Relaxed surfaces of BaBeF2H2 (Pnma)

Miller indices refer to the conventional cell with roughly a = 8.9 Å, b = 5.0 Å, c = 6.9 Å. A slab's termination, or an adsorbate's site, needn't be the most stable one. Unless it was free, the lattice is the bulk crystal's, which may come from another functional.

A (001) slab (8 Ba, 8 Be, 16 F and 16 H atoms), relaxed in r2SCAN:
48
Lattice="4.9478 0 0 0 8.9238 0 0 0 29.1278" pbc="T T F"
F 3.711 6.13 7.982
F 3.711 3.568 8.61
H 2.5 0.637 8.798
H 4.922 0.637 8.798
Ba 1.237 7.268 8.86
Be 3.711 5.021 9.068
Be 3.711 0.492 9.587
Ba 1.237 2.743 9.911
H 2.523 5.228 9.923
H 4.899 5.228 9.923
F 3.711 7.967 10.189
F 3.711 1.587 10.707
F 1.237 7.359 11.452
F 1.237 0.973 12.023
H 0.064 3.756 12.235
H 2.41 3.756 12.235
Ba 3.711 6.156 12.226
Be 1.237 8.449 12.566
Be 1.237 3.967 13.075
Ba 3.711 1.705 13.419
H 0.061 8.237 13.399
H 2.412 8.237 13.399
F 1.237 5.423 13.6
F 1.237 2.893 14.198
F 3.711 6.031 14.929
F 3.711 3.5 15.528
H 2.535 0.687 15.729
H 4.886 0.687 15.729
Ba 1.237 7.219 15.709
Be 3.711 4.957 16.053
Be 3.711 0.475 16.562
Ba 1.237 2.767 16.902
H 2.537 5.168 16.893
H 4.884 5.168 16.893
F 3.711 7.95 17.105
F 3.711 1.565 17.676
F 1.237 7.337 18.421
F 1.237 0.957 18.939
H 0.049 3.696 19.205
H 2.425 3.696 19.205
Ba 3.711 6.181 19.217
Be 1.237 8.431 19.541
Be 1.237 3.903 20.06
Ba 3.711 1.656 20.268
H 0.026 8.287 20.329
H 2.448 8.287 20.329
F 1.237 5.355 20.518
F 1.237 2.794 21.146

A (210) slab (16 Ba, 16 Be, 32 F and 32 H atoms), relaxed in r2SCAN:
96
Lattice="6.9865 0 0 0 13.325 0 0 0 28.8857" pbc="T T F"
F 5.793 1.258 7.949
F 4.687 7.92 7.949
H 4.564 3.439 8.356
H 5.915 10.101 8.356
H 2.456 0.593 8.932
Be 5.481 2.41 8.873
H 1.037 7.255 8.932
Be 4.999 9.073 8.873
Ba 5.642 5.817 9.111
Ba 4.837 12.48 9.111
F 3.012 5.694 9.235
F 0.481 12.357 9.235
F 6.735 3.175 9.459
F 3.745 9.838 9.459
Be 1.883 6.524 9.875
Be 1.61 13.187 9.875
H 4.751 1.776 10.031
Ba 2.417 3.124 9.957
H 5.729 8.438 10.031
Ba 1.076 9.786 9.957
H 1.01 5.538 10.559
H 2.484 12.2 10.559
F 1.069 0.863 10.966
F 2.424 7.526 10.966
F 4.51 4.373 11.249
F 5.97 11.035 11.249
H 5.739 6.421 11.706
H 4.741 13.083 11.706
Ba 5.913 2.078 12.329
H 1.194 3.601 12.306
Be 4.942 5.376 12.343
Ba 4.567 8.74 12.329
H 2.3 10.264 12.306
Be 5.538 12.039 12.343
F 3.189 2.212 12.514
F 0.305 8.874 12.514
F 3.778 6.063 13.098
F 6.701 12.726 13.098
Ba 1.081 6.201 13.197
Ba 2.412 12.863 13.197
Be 2.025 2.896 13.283
H 5.794 4.669 13.289
Be 1.468 9.559 13.283
H 4.686 11.332 13.289
H 1.193 1.86 13.883
H 2.3 8.522 13.883
F 2.459 3.89 14.377
F 1.034 10.552 14.377
F 4.527 0.714 14.509
F 5.953 7.377 14.509
H 5.793 2.744 15.002
H 4.687 9.407 15.002
Be 4.961 1.708 15.603
H 2.301 6.597 15.597
Be 5.518 8.37 15.603
H 1.192 13.26 15.597
Ba 4.574 5.066 15.688
Ba 5.905 11.728 15.688
F 0.285 5.203 15.787
F 3.208 11.865 15.787
F 3.798 2.392 16.372
F 6.682 9.055 16.372
Be 1.448 5.89 16.543
Be 2.045 12.553 16.543
H 5.793 1.003 16.58
Ba 1.074 2.526 16.557
H 4.687 7.665 16.58
Ba 2.42 9.189 16.557
H 2.246 4.846 17.18
H 1.248 11.508 17.18
F 2.477 0.231 17.637
F 1.016 6.893 17.637
F 5.917 3.74 17.919
F 4.562 10.403 17.919
H 4.503 5.728 18.327
H 5.977 12.391 18.327
Ba 4.569 1.48 18.928
H 2.236 2.828 18.855
Ba 5.911 8.143 18.928
H 1.258 9.491 18.855
Be 5.376 4.742 19.011
Be 5.104 11.405 19.011
F 0.252 1.428 19.427
F 3.241 8.091 19.427
F 6.505 5.572 19.65
F 3.974 12.235 19.65
Ba 2.149 5.449 19.774
Ba 1.344 12.112 19.774
Be 1.506 2.194 20.012
H 4.531 4.011 19.953
Be 1.987 8.856 20.012
H 5.949 10.674 19.953
H 2.422 1.165 20.529
H 1.071 7.828 20.529
F 1.193 3.346 20.937
F 2.3 10.009 20.937

A (211) slab (16 Ba, 16 Be, 32 F and 32 H atoms), relaxed in r2SCAN:
96
Lattice="8.5611 0 0 -2.842 12.0353 0 0 0 28.0358" pbc="T T F"
F 4.011 11.662 7.91
H 2.404 7.132 8.127
H 0.6 0.463 8.522
F 5.973 6.011 8.647
Be 7.723 0.39 8.896
H 3.728 1.961 8.978
Ba 2.996 9.527 9.021
F 1.114 11.459 9.137
F 3.224 4.904 9.155
Be 2.35 6.202 9.245
F 7.312 1.855 9.299
Ba 1.312 2.965 9.523
H 1.007 5.648 9.529
H -0.942 7.742 9.523
Be 6.291 7.115 9.621
F 5.295 8.381 9.67
Ba -1.289 10.344 9.821
Be 3.801 0.794 9.858
Ba 5.448 3.822 10.008
H 4.872 11.501 10.113
H 2.471 0.725 10.542
F 2.75 7.089 10.525
F 0.986 9.39 10.935
F 4.863 1.059 10.965
H -0.538 4.227 11.034
H 6.225 6.448 10.962
F 2.988 3.361 11.564
H 3.287 9.848 11.603
Ba 0.202 6.778 11.772
F 0.387 2.198 12.023
Be 1.923 9.691 12.138
H -1.938 11.335 12.132
F -1.559 8.945 12.199
Be -0.555 3.425 12.251
H 6.645 2.935 12.439
Ba 6.92 0.263 12.515
H 4.708 4.845 12.463
Ba 4.472 7.534 12.561
Be 3.363 4.339 12.704
F 2.39 5.528 12.892
F 1.548 10.97 12.921
H 1.928 8.551 13.025
Be -1.938 10.187 13.042
Ba 2.643 1.042 13.177
F -0.156 4.286 13.47
H 5.266 10.028 13.533
F 6.676 6.624 13.835
H 3.384 3.566 13.948
H 5.159 1.539 14.087
F -0.974 10.517 14.2
H 0.436 7.113 14.503
F 0.138 0.82 14.565
Ba 5.901 4.063 14.859
Be -0.921 6.954 14.994
H 3.773 8.59 15.011
F 4.153 6.171 15.115
F 3.311 11.613 15.144
Be 5.181 0.766 15.332
Ba 1.624 4.843 15.521
Ba 1.229 9.607 15.475
H 3.836 0.261 15.573
H 1.899 2.171 15.597
Be 0.537 1.681 15.785
F -1.301 8.196 15.836
H -0.922 5.806 15.904
Be 3.778 7.45 15.898
F -0.404 2.908 16.013
Ba 5.5 10.363 16.263
H 2.415 7.293 16.432
F 5.556 1.745 16.472
H 0.521 0.878 17.002
F 3.68 4.046 17.07
F 4.715 7.751 17.101
H -0.524 10.693 17.074
H 6.073 4.381 17.493
F 2.952 10.052 17.511
H 0.83 5.64 17.922
Ba 3.096 1.284 18.027
Be 4.743 4.311 18.178
Ba -1.57 6.797 18.215
F 0.407 8.76 18.366
Be -0.59 10.026 18.415
Ba 7.231 2.141 18.513
H -1.918 9.399 18.512
H 4.695 11.493 18.506
F 1.232 3.25 18.737
Be 3.352 10.939 18.791
F 5.319 0.202 18.881
F 4.588 5.682 18.898
Ba 2.706 7.614 19.015
H 4.815 3.145 19.058
Be 0.82 4.715 19.14
F -0.272 11.13 19.389
H -0.617 4.643 19.513
H 3.297 10.009 19.909
F 1.69 5.479 20.126

A (110) slab (12 Ba, 12 Be, 24 F and 24 H atoms), relaxed in r2SCAN:
72
Lattice="6.9865 0 0 0 10.2037 0 0 0 30.1618" pbc="T T F"
H 5.957 0.479 7.953
F 4.65 8.546 8.258
Be 4.995 9.948 8.747
F 3.745 0.526 9.282
H 1.066 8.2 9.366
Ba 1.042 0.627 9.481
H 4.652 4.442 10.004
Ba 5.667 6.987 9.991
H 5.818 9.647 10.039
F 3.04 6.871 10.174
F 6.16 2.389 10.312
Be 1.896 7.845 10.51
Be 5.592 3.703 10.857
F 2.389 9.149 11.23
F 6.762 4.679 11.25
H 2.256 2.095 11.436
H 1.032 7.133 11.469
Ba 2.458 4.789 11.723
Ba 4.601 0.628 11.953
H 4.797 3.38 12.089
F 0.347 0.74 12.184
H 5.762 8.395 12.252
F 4.539 6.306 12.502
Be 1.472 1.699 12.636
Be 4.967 7.632 13.196
F 1.009 2.993 13.351
H 2.353 0.963 13.535
F 3.796 8.51 13.682
Ba 1.102 8.696 13.726
H 1.204 5.944 13.756
Ba 5.912 4.518 14.247
H 5.814 7.261 14.325
H 4.689 2.114 14.354
F 3.189 4.678 14.392
F 5.981 0.034 14.55
Be 2.027 5.588 14.914
Be 5.52 1.32 15.248
F 2.488 6.874 15.611
F 6.682 2.23 15.769
H 1.196 4.795 15.808
H 2.321 9.851 15.837
Ba 2.418 2.391 15.915
H 4.697 0.965 16.405
Ba 4.596 8.416 16.436
F 0.303 8.602 16.48
H 5.846 5.945 16.627
F 4.503 3.915 16.811
Be 1.473 9.48 16.965
Be 4.965 5.21 17.526
F 1.045 0.603 17.659
H 2.269 8.717 17.91
F 3.84 6.169 17.978
H 1.304 3.528 18.072
Ba 1.107 6.28 18.209
Ba 5.951 2.119 18.439
H 5.749 4.814 18.725
H 4.525 9.979 18.693
F 3.269 2.229 18.912
F 5.883 7.963 18.932
Be 2.098 3.205 19.305
Be 5.389 9.267 19.652
F 2.666 4.519 19.85
F 6.533 0.038 19.987
H 2.325 7.466 20.123
H 1.159 2.467 20.158
Ba 2.174 10.125 20.171
Ba 4.536 6.282 20.681
H 4.559 8.912 20.796
F 0.252 6.383 20.88
Be 1.502 7.164 21.415
F 1.157 8.566 21.904
H 2.463 6.43 22.209
